Relaxed structures from a DFT study of these cases:
- trimethylindium adsorbed on bare TiN(100)
- the reaction InMe3 → InMe2* + Me* (InMe3 = trimethylindium) on bare TiN(100)
- the reaction InMe3 → C3H8In* + H* (by C-H scission, with the H going to the surface's N; InMe3 = trimethylindium) on bare TiN(100)
- the reaction InMe3 → C3H8In* + H* (by C-H scission, on the surface's metal atoms; InMe3 = trimethylindium) on bare TiN(100)

They can include metastable forms and reference structures, such as a clean host or a free molecule. Learned potentials proposed many of the starting structures, and made any amorphous part.

A slab (C3H9InN52Ti52), relaxed in r2SCAN+rVV10 with the first 52 atoms held:
117
Lattice="10.77 0 0 0 10.77 0 0 0 27.5" pbc="T T F"
N 0 0 6
Ti 2.071 0.414 6
N 4.142 0.828 6
Ti 6.214 1.243 6
N 8.285 1.657 6
Ti 10.356 2.071 6
N 1.657 2.485 6
Ti 3.728 2.9 6
N 5.799 3.314 6
Ti 7.87 3.728 6
N 9.942 4.142 6
Ti 1.243 4.557 6
N 3.314 4.971 6
Ti 5.385 5.385 6
N 7.456 5.799 6
Ti 9.527 6.214 6
N 0.828 6.628 6
Ti 2.9 7.042 6
N 4.971 7.456 6
Ti 7.042 7.87 6
N 9.113 8.285 6
Ti 0.414 8.699 6
N 2.485 9.113 6
Ti 4.557 9.527 6
N 6.628 9.942 6
Ti 8.699 10.356 6
Ti 0 0 8.112
N 2.071 0.414 8.112
Ti 4.142 0.828 8.112
N 6.214 1.243 8.112
Ti 8.285 1.657 8.112
N 10.356 2.071 8.112
Ti 1.657 2.485 8.112
N 3.728 2.9 8.112
Ti 5.799 3.314 8.112
N 7.87 3.728 8.112
Ti 9.942 4.142 8.112
N 1.243 4.557 8.112
Ti 3.314 4.971 8.112
N 5.385 5.385 8.112
Ti 7.456 5.799 8.112
N 9.527 6.214 8.112
Ti 0.828 6.628 8.112
N 2.9 7.042 8.112
Ti 4.971 7.456 8.112
N 7.042 7.87 8.112
Ti 9.113 8.285 8.112
N 0.414 8.699 8.112
Ti 2.485 9.113 8.112
N 4.557 9.527 8.112
Ti 6.628 9.942 8.112
N 8.699 10.356 8.112
Ti 2.06 0.41 10.231
N 4.14 0.828 10.239
Ti 6.216 1.244 10.22
N 8.286 1.655 10.241
Ti 10.358 2.057 10.231
N 1.657 2.486 10.239
Ti 3.729 2.898 10.222
N 5.801 3.314 10.237
Ti 7.871 3.73 10.221
N 9.942 4.142 10.242
Ti 1.243 4.561 10.229
N 3.314 4.97 10.237
Ti 5.385 5.383 10.221
N 7.458 5.799 10.239
Ti 9.529 6.23 10.235
N 0.825 6.63 10.243
Ti 2.89 7.042 10.221
N 4.972 7.456 10.238
Ti 7.056 7.873 10.227
N 9.113 8.286 10.247
N 2.482 9.112 10.24
Ti 4.554 9.528 10.224
N 6.63 9.942 10.24
Ti 8.714 10.346 10.246
N 0.001 10.768 10.247
Ti 0.4 8.703 10.269
Ti 4.142 0.835 12.233
Ti 8.274 1.659 12.235
Ti 1.666 2.499 12.235
Ti 5.798 3.313 12.233
Ti 9.937 4.137 12.235
Ti 3.325 4.97 12.233
Ti 7.453 5.785 12.233
Ti 0.844 6.588 12.246
Ti 4.978 7.451 12.229
Ti 2.529 9.114 12.233
Ti 6.613 9.952 12.232
Ti 0.004 0.046 12.281
Ti 9.063 8.272 12.291
N 2.082 0.421 12.372
N 6.212 1.246 12.388
N 10.355 2.082 12.381
N 3.732 2.901 12.387
N 7.868 3.726 12.388
N 1.248 4.556 12.397
N 5.385 5.382 12.387
N 9.525 6.202 12.378
N 2.909 7.039 12.361
N 7.026 7.865 12.365
N 0.425 8.694 12.443
N 4.557 9.528 12.395
N 8.687 10.364 12.387
H 10.628 0.874 14.545
H 8.037 8.228 14.478
In 0.168 8.765 14.763
H 1.551 6.351 14.997
C 8.893 7.997 15.116
C 0.371 0.147 15.186
H 2.702 7.67 15.232
H 1.418 0.441 15.261
H 8.931 6.916 15.258
C 1.684 7.342 15.442
H 8.662 8.468 16.077
H 10.671 0.257 16.168
H 1.568 7.231 16.523

A slab (C3H9InN52Ti52), relaxed in r2SCAN+rVV10 with the first 52 atoms held:
117
Lattice="10.77 0 0 0 10.77 0 0 0 27.5" pbc="T T F"
N 0 0 6
Ti 2.071 0.414 6
N 4.142 0.828 6
Ti 6.214 1.243 6
N 8.285 1.657 6
Ti 10.356 2.071 6
N 1.657 2.485 6
Ti 3.728 2.9 6
N 5.799 3.314 6
Ti 7.87 3.728 6
N 9.942 4.142 6
Ti 1.243 4.557 6
N 3.314 4.971 6
Ti 5.385 5.385 6
N 7.456 5.799 6
Ti 9.527 6.214 6
N 0.828 6.628 6
Ti 2.9 7.042 6
N 4.971 7.456 6
Ti 7.042 7.87 6
N 9.113 8.285 6
Ti 0.414 8.699 6
N 2.485 9.113 6
Ti 4.557 9.527 6
N 6.628 9.942 6
Ti 8.699 10.356 6
Ti 0 0 8.112
N 2.071 0.414 8.112
Ti 4.142 0.828 8.112
N 6.214 1.243 8.112
Ti 8.285 1.657 8.112
N 10.356 2.071 8.112
Ti 1.657 2.485 8.112
N 3.728 2.9 8.112
Ti 5.799 3.314 8.112
N 7.87 3.728 8.112
Ti 9.942 4.142 8.112
N 1.243 4.557 8.112
Ti 3.314 4.971 8.112
N 5.385 5.385 8.112
Ti 7.456 5.799 8.112
N 9.527 6.214 8.112
Ti 0.828 6.628 8.112
N 2.9 7.042 8.112
Ti 4.971 7.456 8.112
N 7.042 7.87 8.112
Ti 9.113 8.285 8.112
N 0.414 8.699 8.112
Ti 2.485 9.113 8.112
N 4.557 9.527 8.112
Ti 6.628 9.942 8.112
N 8.699 10.356 8.112
Ti 2.065 0.41 10.225
N 4.142 0.829 10.238
Ti 6.217 1.245 10.22
N 8.287 1.655 10.241
Ti 10.358 2.063 10.23
N 1.657 2.487 10.239
Ti 3.729 2.9 10.222
N 5.8 3.314 10.237
Ti 7.871 3.73 10.22
N 9.941 4.144 10.243
Ti 1.24 4.566 10.232
N 3.313 4.971 10.238
Ti 5.383 5.384 10.221
N 7.458 5.799 10.238
Ti 9.534 6.23 10.243
N 0.826 6.63 10.245
Ti 2.886 7.041 10.226
N 4.971 7.456 10.239
Ti 7.056 7.873 10.225
N 9.112 8.286 10.247
N 2.482 9.111 10.24
Ti 4.555 9.527 10.224
N 6.629 9.942 10.239
Ti 8.71 10.345 10.24
N 0.001 10.768 10.244
Ti 0.401 8.695 10.269
Ti 4.143 0.836 12.231
Ti 8.278 1.657 12.235
Ti 1.665 2.497 12.234
Ti 5.799 3.312 12.233
Ti 9.936 4.133 12.237
Ti 3.326 4.97 12.234
Ti 7.452 5.783 12.23
Ti 4.979 7.452 12.23
Ti 2.528 9.12 12.231
Ti 6.613 9.95 12.234
Ti 0.008 0.046 12.259
Ti 0.843 6.588 12.269
Ti 9.057 8.277 12.289
N 2.082 0.42 12.364
N 6.213 1.246 12.387
N 10.357 2.076 12.393
N 3.732 2.9 12.388
N 7.868 3.726 12.387
N 1.248 4.551 12.39
N 5.386 5.382 12.388
N 9.521 6.202 12.385
N 2.91 7.041 12.369
N 7.025 7.866 12.363
N 0.421 8.703 12.442
N 4.557 9.53 12.395
N 8.69 10.365 12.378
H 8.132 7.662 14.549
H 0.219 0.69 14.748
H 1.077 5.943 14.662
In 0.149 8.635 14.759
C 8.742 8.38 15.1
H 8.226 9.341 15.115
H 2.373 7.001 15.241
H 1.793 0.083 15.275
C 1.297 6.833 15.265
C 0.72 10.674 15.328
H 8.78 7.997 16.125
H 1.001 6.571 16.285
H 0.385 0.035 16.361

A slab (C3H9InN52Ti52), relaxed in r2SCAN+rVV10 with the first 52 atoms held:
117
Lattice="10.77 0 0 0 10.77 0 0 0 27.5" pbc="T T F"
N 0 0 6
Ti 2.071 0.414 6
N 4.142 0.828 6
Ti 6.214 1.243 6
N 8.285 1.657 6
Ti 10.356 2.071 6
N 1.657 2.485 6
Ti 3.728 2.9 6
N 5.799 3.314 6
Ti 7.87 3.728 6
N 9.942 4.142 6
Ti 1.243 4.557 6
N 3.314 4.971 6
Ti 5.385 5.385 6
N 7.456 5.799 6
Ti 9.527 6.214 6
N 0.828 6.628 6
Ti 2.9 7.042 6
N 4.971 7.456 6
Ti 7.042 7.87 6
N 9.113 8.285 6
Ti 0.414 8.699 6
N 2.485 9.113 6
Ti 4.557 9.527 6
N 6.628 9.942 6
Ti 8.699 10.356 6
Ti 0 0 8.112
N 2.071 0.414 8.112
Ti 4.142 0.828 8.112
N 6.214 1.243 8.112
Ti 8.285 1.657 8.112
N 10.356 2.071 8.112
Ti 1.657 2.485 8.112
N 3.728 2.9 8.112
Ti 5.799 3.314 8.112
N 7.87 3.728 8.112
Ti 9.942 4.142 8.112
N 1.243 4.557 8.112
Ti 3.314 4.971 8.112
N 5.385 5.385 8.112
Ti 7.456 5.799 8.112
N 9.527 6.214 8.112
Ti 0.828 6.628 8.112
N 2.9 7.042 8.112
Ti 4.971 7.456 8.112
N 7.042 7.87 8.112
Ti 9.113 8.285 8.112
N 0.414 8.699 8.112
Ti 2.485 9.113 8.112
N 4.557 9.527 8.112
Ti 6.628 9.942 8.112
N 8.699 10.356 8.112
N 0 0 10.247
Ti 2.06 0.4 10.245
N 4.14 0.826 10.241
Ti 6.215 1.241 10.221
N 8.285 1.655 10.239
Ti 10.358 2.056 10.225
N 1.658 2.483 10.238
Ti 3.731 2.895 10.22
N 5.799 3.312 10.237
Ti 7.869 3.729 10.221
N 9.942 4.141 10.238
Ti 1.243 4.559 10.223
N 3.314 4.971 10.238
Ti 5.384 5.383 10.222
N 7.456 5.799 10.237
Ti 9.526 6.225 10.222
N 0.827 6.631 10.239
Ti 2.895 7.051 10.226
N 4.972 7.456 10.24
Ti 7.049 7.872 10.231
N 9.115 8.287 10.244
N 2.483 9.112 10.246
Ti 4.546 9.526 10.231
N 6.628 9.941 10.243
Ti 8.715 10.35 10.241
Ti 0.413 8.713 10.27
Ti 4.142 0.836 12.236
Ti 8.27 1.66 12.233
Ti 1.669 2.503 12.23
Ti 5.798 3.313 12.233
Ti 9.937 4.135 12.228
Ti 3.322 4.971 12.232
Ti 7.455 5.786 12.233
Ti 0.833 6.584 12.23
Ti 4.984 7.448 12.235
Ti 6.619 9.947 12.237
Ti 10.762 0.056 12.293
Ti 9.072 8.266 12.26
Ti 2.53 9.106 12.27
N 2.079 0.425 12.386
N 6.212 1.245 12.388
N 10.35 2.089 12.36
N 3.731 2.901 12.387
N 7.867 3.727 12.387
N 1.245 4.556 12.395
N 5.386 5.38 12.388
N 9.526 6.203 12.362
N 2.905 7.031 12.368
N 7.039 7.864 12.394
N 0.414 8.689 12.44
N 4.563 9.527 12.391
N 8.687 10.36 12.381
H 0.056 1.137 14.464
H 3.225 9.101 14.642
H 8.555 7.836 14.744
In 0.374 8.958 14.754
C 10.546 0.294 15.098
H 9.468 0.336 15.26
H 9.707 6.592 15.252
H 2.723 7.531 15.281
C 9.473 7.654 15.318
C 2.478 8.592 15.264
H 0.28 0.48 16.052
H 2.61 9.004 16.269
H 9.231 7.903 16.355

A slab (C3H9InN52Ti52), relaxed in r2SCAN+rVV10 with the first 52 atoms held:
117
Lattice="10.77 0 0 0 10.77 0 0 0 27.5" pbc="T T F"
N 0 0 6
Ti 2.071 0.414 6
N 4.142 0.828 6
Ti 6.214 1.243 6
N 8.285 1.657 6
Ti 10.356 2.071 6
N 1.657 2.485 6
Ti 3.728 2.9 6
N 5.799 3.314 6
Ti 7.87 3.728 6
N 9.942 4.142 6
Ti 1.243 4.557 6
N 3.314 4.971 6
Ti 5.385 5.385 6
N 7.456 5.799 6
Ti 9.527 6.214 6
N 0.828 6.628 6
Ti 2.9 7.042 6
N 4.971 7.456 6
Ti 7.042 7.87 6
N 9.113 8.285 6
Ti 0.414 8.699 6
N 2.485 9.113 6
Ti 4.557 9.527 6
N 6.628 9.942 6
Ti 8.699 10.356 6
Ti 0 0 8.112
N 2.071 0.414 8.112
Ti 4.142 0.828 8.112
N 6.214 1.243 8.112
Ti 8.285 1.657 8.112
N 10.356 2.071 8.112
Ti 1.657 2.485 8.112
N 3.728 2.9 8.112
Ti 5.799 3.314 8.112
N 7.87 3.728 8.112
Ti 9.942 4.142 8.112
N 1.243 4.557 8.112
Ti 3.314 4.971 8.112
N 5.385 5.385 8.112
Ti 7.456 5.799 8.112
N 9.527 6.214 8.112
Ti 0.828 6.628 8.112
N 2.9 7.042 8.112
Ti 4.971 7.456 8.112
N 7.042 7.87 8.112
Ti 9.113 8.285 8.112
N 0.414 8.699 8.112
Ti 2.485 9.113 8.112
N 4.557 9.527 8.112
Ti 6.628 9.942 8.112
N 8.699 10.356 8.112
N -0.001 0.003 10.245
Ti 2.059 0.424 10.241
N 4.141 0.827 10.238
Ti 6.216 1.243 10.223
N 8.288 1.659 10.239
N 1.658 2.485 10.247
Ti 3.715 2.898 10.225
N 5.798 3.314 10.239
Ti 7.882 3.729 10.224
N 9.944 4.141 10.244
Ti 1.237 4.542 10.239
N 3.312 4.97 10.239
Ti 5.386 5.386 10.221
N 7.456 5.799 10.238
Ti 9.529 6.206 10.231
N 0.828 6.627 10.243
Ti 2.899 7.04 10.221
N 4.969 7.456 10.237
Ti 7.041 7.871 10.222
N 9.113 8.283 10.24
Ti 0.412 8.709 10.232
N 2.483 9.115 10.241
Ti 4.553 9.525 10.22
N 6.628 9.941 10.238
Ti 8.707 10.36 10.226
Ti 10.369 2.073 10.27
Ti 4.159 0.819 12.23
Ti 8.241 1.652 12.23
Ti 5.791 3.319 12.23
Ti 3.317 4.982 12.233
Ti 7.444 5.8 12.234
Ti 0.834 6.637 12.237
Ti 4.97 7.457 12.233
Ti 9.105 8.272 12.235
Ti 2.493 9.113 12.235
Ti 6.628 9.933 12.232
Ti 1.714 2.492 12.287
Ti 9.925 4.184 12.262
Ti 10.764 10.726 12.266
N 2.082 0.406 12.381
N 6.214 1.241 12.395
N 10.348 2.07 12.442
N 3.743 2.904 12.366
N 7.859 3.729 12.364
N 1.247 4.569 12.378
N 5.384 5.388 12.388
N 9.521 6.217 12.393
N 2.902 7.044 12.388
N 7.038 7.87 12.388
N 0.414 8.693 12.393
N 4.558 9.524 12.387
N 8.689 10.35 12.368
H 2.793 2.047 14.656
H 9.569 4.758 14.715
H 10.741 10.063 14.688
In 10.635 2.134 14.754
H 2.23 3.703 14.987
C 1.998 2.644 15.102
H 8.31 3.63 15.233
H 9.144 10.581 15.242
C 10.207 0.046 15.281
C 9.375 3.847 15.295
H 2.024 2.416 16.174
H 9.629 4.095 16.329
H 10.562 10.686 16.307

A slab (C3H9InN52Ti52), relaxed in r2SCAN+rVV10 with the first 52 atoms held:
117
Lattice="10.77 0 0 0 10.77 0 0 0 27.5" pbc="T T F"
N 0 0 6
Ti 2.071 0.414 6
N 4.142 0.828 6
Ti 6.214 1.243 6
N 8.285 1.657 6
Ti 10.356 2.071 6
N 1.657 2.485 6
Ti 3.728 2.9 6
N 5.799 3.314 6
Ti 7.87 3.728 6
N 9.942 4.142 6
Ti 1.243 4.557 6
N 3.314 4.971 6
Ti 5.385 5.385 6
N 7.456 5.799 6
Ti 9.527 6.214 6
N 0.828 6.628 6
Ti 2.9 7.042 6
N 4.971 7.456 6
Ti 7.042 7.87 6
N 9.113 8.285 6
Ti 0.414 8.699 6
N 2.485 9.113 6
Ti 4.557 9.527 6
N 6.628 9.942 6
Ti 8.699 10.356 6
Ti 0 0 8.112
N 2.071 0.414 8.112
Ti 4.142 0.828 8.112
N 6.214 1.243 8.112
Ti 8.285 1.657 8.112
N 10.356 2.071 8.112
Ti 1.657 2.485 8.112
N 3.728 2.9 8.112
Ti 5.799 3.314 8.112
N 7.87 3.728 8.112
Ti 9.942 4.142 8.112
N 1.243 4.557 8.112
Ti 3.314 4.971 8.112
N 5.385 5.385 8.112
Ti 7.456 5.799 8.112
N 9.527 6.214 8.112
Ti 0.828 6.628 8.112
N 2.9 7.042 8.112
Ti 4.971 7.456 8.112
N 7.042 7.87 8.112
Ti 9.113 8.285 8.112
N 0.414 8.699 8.112
Ti 2.485 9.113 8.112
N 4.557 9.527 8.112
Ti 6.628 9.942 8.112
N 8.699 10.356 8.112
Ti 2.065 0.41 10.224
N 4.142 0.828 10.238
Ti 6.217 1.244 10.221
N 8.287 1.655 10.241
Ti 10.357 2.062 10.231
N 1.657 2.488 10.239
Ti 3.729 2.899 10.222
N 5.8 3.314 10.237
Ti 7.871 3.73 10.22
N 9.942 4.143 10.242
Ti 1.242 4.566 10.232
N 3.314 4.971 10.237
Ti 5.384 5.383 10.221
N 7.459 5.799 10.239
Ti 9.535 6.23 10.244
N 0.826 6.629 10.245
Ti 2.885 7.04 10.226
N 4.971 7.456 10.239
Ti 7.057 7.873 10.225
N 9.113 8.286 10.247
N 2.482 9.112 10.239
Ti 4.556 9.527 10.223
N 6.63 9.942 10.239
Ti 8.71 10.345 10.24
N 0.001 10.766 10.244
Ti 0.401 8.693 10.269
Ti 4.144 0.836 12.231
Ti 8.278 1.657 12.236
Ti 1.665 2.496 12.234
Ti 5.799 3.312 12.233
Ti 9.936 4.134 12.237
Ti 3.326 4.969 12.234
Ti 7.452 5.782 12.23
Ti 4.977 7.452 12.229
Ti 2.528 9.121 12.23
Ti 6.614 9.951 12.233
Ti 0.007 0.044 12.257
Ti 0.844 6.588 12.27
Ti 9.058 8.276 12.292
N 2.081 0.421 12.363
N 6.213 1.245 12.388
N 10.357 2.075 12.395
N 3.733 2.9 12.387
N 7.868 3.725 12.387
N 1.249 4.551 12.388
N 5.386 5.382 12.388
N 9.521 6.201 12.387
N 2.911 7.041 12.368
N 7.024 7.865 12.361
N 0.423 8.704 12.442
N 4.556 9.53 12.394
N 8.69 10.364 12.38
H 8.087 7.816 14.471
H 1.092 5.926 14.638
H 0.236 0.667 14.781
In 0.165 8.625 14.76
C 8.76 8.396 15.105
H 1.833 0.063 15.245
C 1.299 6.811 15.252
H 2.375 6.979 15.251
H 8.317 9.381 15.261
C 0.763 10.652 15.338
H 8.774 7.864 16.063
H 0.982 6.541 16.264
H 0.469 0.003 16.384

A slab (C3H9InN52Ti52), relaxed in r2SCAN+rVV10 with the first 52 atoms held:
117
Lattice="10.77 0 0 0 10.77 0 0 0 27.5" pbc="T T F"
N 0 0 6
Ti 2.071 0.414 6
N 4.142 0.828 6
Ti 6.214 1.243 6
N 8.285 1.657 6
Ti 10.356 2.071 6
N 1.657 2.485 6
Ti 3.728 2.9 6
N 5.799 3.314 6
Ti 7.87 3.728 6
N 9.942 4.142 6
Ti 1.243 4.557 6
N 3.314 4.971 6
Ti 5.385 5.385 6
N 7.456 5.799 6
Ti 9.527 6.214 6
N 0.828 6.628 6
Ti 2.9 7.042 6
N 4.971 7.456 6
Ti 7.042 7.87 6
N 9.113 8.285 6
Ti 0.414 8.699 6
N 2.485 9.113 6
Ti 4.557 9.527 6
N 6.628 9.942 6
Ti 8.699 10.356 6
Ti 0 0 8.112
N 2.071 0.414 8.112
Ti 4.142 0.828 8.112
N 6.214 1.243 8.112
Ti 8.285 1.657 8.112
N 10.356 2.071 8.112
Ti 1.657 2.485 8.112
N 3.728 2.9 8.112
Ti 5.799 3.314 8.112
N 7.87 3.728 8.112
Ti 9.942 4.142 8.112
N 1.243 4.557 8.112
Ti 3.314 4.971 8.112
N 5.385 5.385 8.112
Ti 7.456 5.799 8.112
N 9.527 6.214 8.112
Ti 0.828 6.628 8.112
N 2.9 7.042 8.112
Ti 4.971 7.456 8.112
N 7.042 7.87 8.112
Ti 9.113 8.285 8.112
N 0.414 8.699 8.112
Ti 2.485 9.113 8.112
N 4.557 9.527 8.112
Ti 6.628 9.942 8.112
N 8.699 10.356 8.112
N 0 0 10.239
Ti 2.073 0.412 10.221
N 4.142 0.83 10.237
Ti 6.212 1.246 10.221
N 8.284 1.658 10.239
Ti 10.354 2.086 10.226
N 1.657 2.487 10.238
Ti 3.727 2.901 10.22
N 5.802 3.316 10.241
Ti 7.881 3.739 10.242
N 9.94 4.142 10.247
Ti 1.227 4.564 10.244
N 3.312 4.971 10.243
Ti 5.393 5.386 10.23
N 7.458 5.8 10.245
N 0.827 6.625 10.246
Ti 2.89 7.039 10.232
N 4.969 7.456 10.239
Ti 7.047 7.864 10.224
N 9.115 8.281 10.239
Ti 0.415 8.685 10.225
N 2.485 9.112 10.238
Ti 4.557 9.528 10.222
N 6.628 9.941 10.238
Ti 8.699 10.354 10.224
Ti 9.531 6.2 10.27
Ti 0.005 0.006 12.229
Ti 4.144 0.829 12.233
Ti 8.275 1.641 12.234
Ti 1.674 2.481 12.23
Ti 5.8 3.307 12.236
Ti 3.323 4.965 12.238
Ti 4.959 7.464 12.234
Ti 9.106 8.328 12.23
Ti 2.486 9.125 12.233
Ti 6.62 9.942 12.231
Ti 9.949 4.087 12.293
Ti 7.41 5.807 12.259
Ti 0.869 6.643 12.269
N 2.074 0.415 12.388
N 6.211 1.242 12.387
N 10.361 2.052 12.36
N 3.731 2.897 12.388
N 7.862 3.719 12.381
N 1.255 4.55 12.387
N 5.38 5.386 12.395
N 9.522 6.222 12.44
N 2.905 7.047 12.39
N 7.035 7.881 12.362
N 0.415 8.71 12.367
N 4.556 9.531 12.387
N 8.697 10.356 12.395
H 10.396 3.11 14.454
H 1.503 6.913 14.655
H 6.762 6.009 14.759
In 9.585 5.963 14.757
C 9.844 3.79 15.106
H 7.355 7.605 15.238
H 8.865 3.349 15.299
C 7.544 6.536 15.321
C 0.613 7.116 15.264
H 0.436 8.192 15.255
H 10.412 3.807 16.041
H 0.88 6.809 16.279
H 7.422 6.231 16.364

A slab (C3H9InN52Ti52), relaxed in r2SCAN+rVV10 with the first 52 atoms held:
117
Lattice="10.77 0 0 0 10.77 0 0 0 27.5" pbc="T T F"
N 0 0 6
Ti 2.071 0.414 6
N 4.142 0.828 6
Ti 6.214 1.243 6
N 8.285 1.657 6
Ti 10.356 2.071 6
N 1.657 2.485 6
Ti 3.728 2.9 6
N 5.799 3.314 6
Ti 7.87 3.728 6
N 9.942 4.142 6
Ti 1.243 4.557 6
N 3.314 4.971 6
Ti 5.385 5.385 6
N 7.456 5.799 6
Ti 9.527 6.214 6
N 0.828 6.628 6
Ti 2.9 7.042 6
N 4.971 7.456 6
Ti 7.042 7.87 6
N 9.113 8.285 6
Ti 0.414 8.699 6
N 2.485 9.113 6
Ti 4.557 9.527 6
N 6.628 9.942 6
Ti 8.699 10.356 6
Ti 0 0 8.112
N 2.071 0.414 8.112
Ti 4.142 0.828 8.112
N 6.214 1.243 8.112
Ti 8.285 1.657 8.112
N 10.356 2.071 8.112
Ti 1.657 2.485 8.112
N 3.728 2.9 8.112
Ti 5.799 3.314 8.112
N 7.87 3.728 8.112
Ti 9.942 4.142 8.112
N 1.243 4.557 8.112
Ti 3.314 4.971 8.112
N 5.385 5.385 8.112
Ti 7.456 5.799 8.112
N 9.527 6.214 8.112
Ti 0.828 6.628 8.112
N 2.9 7.042 8.112
Ti 4.971 7.456 8.112
N 7.042 7.87 8.112
Ti 9.113 8.285 8.112
N 0.414 8.699 8.112
Ti 2.485 9.113 8.112
N 4.557 9.527 8.112
Ti 6.628 9.942 8.112
N 8.699 10.356 8.112
Ti 2.041 0.397 10.234
N 4.135 0.828 10.244
Ti 6.218 1.241 10.225
N 8.287 1.657 10.24
Ti 10.363 2.041 10.225
N 1.657 2.485 10.244
Ti 3.725 2.906 10.235
N 5.799 3.313 10.239
Ti 7.87 3.727 10.225
N 9.943 4.136 10.245
Ti 1.247 4.569 10.234
Ti 5.373 5.383 10.232
N 7.456 5.801 10.237
Ti 9.54 6.221 10.215
N 4.964 7.455 10.245
Ti 7.045 7.874 10.221
N 9.115 8.287 10.246
Ti 0.421 8.716 10.244
Ti 4.541 9.524 10.226
N 6.633 9.942 10.24
Ti 8.735 10.363 10.222
N 0.002 10.768 10.244
N 3.309 4.971 10.254
N 0.827 6.633 10.255
Ti 2.873 7.036 10.253
N 2.483 9.109 10.256
Ti 4.154 0.837 12.234
Ti 8.286 1.656 12.236
Ti 1.651 2.479 12.239
Ti 5.807 3.313 12.237
Ti 9.936 4.14 12.238
Ti 7.463 5.798 12.23
Ti 4.997 7.46 12.236
Ti 9.104 8.294 12.245
Ti 6.62 9.943 12.229
Ti 3.327 4.948 12.292
Ti 0.756 6.604 12.332
N 2.926 7.046 12.343
N 0.401 8.708 12.342
Ti 2.496 9.139 12.293
N 2.078 0.42 12.369
N 6.218 1.241 12.387
N 10.351 2.079 12.358
N 3.732 2.893 12.388
N 7.87 3.726 12.386
N 1.232 4.537 12.36
N 5.395 5.384 12.363
N 9.514 6.21 12.385
N 7.04 7.873 12.39
N 4.568 9.533 12.36
N 8.689 10.354 12.356
Ti 10.764 10.768 12.533
H 3.7 4.374 14.613
H 2.687 9.801 14.615
C 10.708 0.03 14.68
In 2.217 6.915 14.688
H 9.772 0.462 15.05
H 0.764 0.615 15.097
H 0.019 9.78 15.074
C 3.72 5.311 15.19
H 4.75 5.67 15.22
C 3.056 8.94 15.19
H 4.146 8.972 15.208
H 3.428 5.008 16.2
H 2.681 9.12 16.202

A slab (C3H9InN52Ti52), relaxed in r2SCAN+rVV10 with the first 52 atoms held:
117
Lattice="10.77 0 0 0 10.77 0 0 0 27.5" pbc="T T F"
N 0 0 6
Ti 2.071 0.414 6
N 4.142 0.828 6
Ti 6.214 1.243 6
N 8.285 1.657 6
Ti 10.356 2.071 6
N 1.657 2.485 6
Ti 3.728 2.9 6
N 5.799 3.314 6
Ti 7.87 3.728 6
N 9.942 4.142 6
Ti 1.243 4.557 6
N 3.314 4.971 6
Ti 5.385 5.385 6
N 7.456 5.799 6
Ti 9.527 6.214 6
N 0.828 6.628 6
Ti 2.9 7.042 6
N 4.971 7.456 6
Ti 7.042 7.87 6
N 9.113 8.285 6
Ti 0.414 8.699 6
N 2.485 9.113 6
Ti 4.557 9.527 6
N 6.628 9.942 6
Ti 8.699 10.356 6
Ti 0 0 8.112
N 2.071 0.414 8.112
Ti 4.142 0.828 8.112
N 6.214 1.243 8.112
Ti 8.285 1.657 8.112
N 10.356 2.071 8.112
Ti 1.657 2.485 8.112
N 3.728 2.9 8.112
Ti 5.799 3.314 8.112
N 7.87 3.728 8.112
Ti 9.942 4.142 8.112
N 1.243 4.557 8.112
Ti 3.314 4.971 8.112
N 5.385 5.385 8.112
Ti 7.456 5.799 8.112
N 9.527 6.214 8.112
Ti 0.828 6.628 8.112
N 2.9 7.042 8.112
Ti 4.971 7.456 8.112
N 7.042 7.87 8.112
Ti 9.113 8.285 8.112
N 0.414 8.699 8.112
Ti 2.485 9.113 8.112
N 4.557 9.527 8.112
Ti 6.628 9.942 8.112
N 8.699 10.356 8.112
Ti 2.073 0.407 10.226
N 4.143 0.827 10.235
Ti 6.213 1.239 10.216
N 8.284 1.656 10.234
Ti 10.359 2.074 10.23
N 1.655 2.488 10.24
Ti 3.722 2.9 10.224
N 5.801 3.313 10.234
Ti 7.874 3.732 10.223
N 9.942 4.145 10.238
Ti 1.24 4.58 10.228
N 3.313 4.972 10.237
Ti 5.378 5.385 10.226
N 7.46 5.802 10.239
Ti 9.558 6.226 10.24
Ti 2.867 7.04 10.241
N 4.966 7.456 10.24
Ti 7.05 7.873 10.222
N 9.114 8.286 10.244
Ti 0.417 8.68 10.238
N 2.485 9.112 10.244
Ti 4.554 9.524 10.222
N 6.627 9.939 10.234
Ti 8.7 10.35 10.217
N 0.001 10.765 10.234
N 0.829 6.628 10.264
Ti 10.753 0.011 12.225
Ti 4.159 0.833 12.231
Ti 8.278 1.641 12.227
Ti 1.672 2.4 12.226
Ti 5.82 3.303 12.231
Ti 9.851 4.114 12.227
Ti 3.413 4.973 12.226
Ti 7.437 5.803 12.231
Ti 4.98 7.468 12.231
Ti 6.62 9.946 12.23
Ti 9.063 8.291 12.258
Ti 2.524 9.148 12.262
N 2.078 0.417 12.375
N 6.215 1.241 12.385
N 10.352 2.067 12.394
N 3.734 2.897 12.386
N 7.863 3.723 12.398
N 1.257 4.49 12.422
N 5.392 5.387 12.4
N 9.513 6.205 12.37
Ti 0.816 6.713 12.435
N 2.916 7.039 12.37
N 7.037 7.876 12.389
N 0.406 8.718 12.438
N 4.565 9.532 12.386
N 8.688 10.364 12.358
H 1.18 4.889 13.406
C 0.885 6.342 14.595
H 3.096 9.503 14.732
H 8.427 8.448 14.761
In 0.476 8.449 14.906
H 0.083 5.767 15.074
H 1.842 6.111 15.078
H 1.988 0.032 15.211
H 8.971 10.077 15.197
C 9.169 9.015 15.336
C 2.202 9.74 15.324
H 8.996 8.757 16.384
H 2.476 9.541 16.364
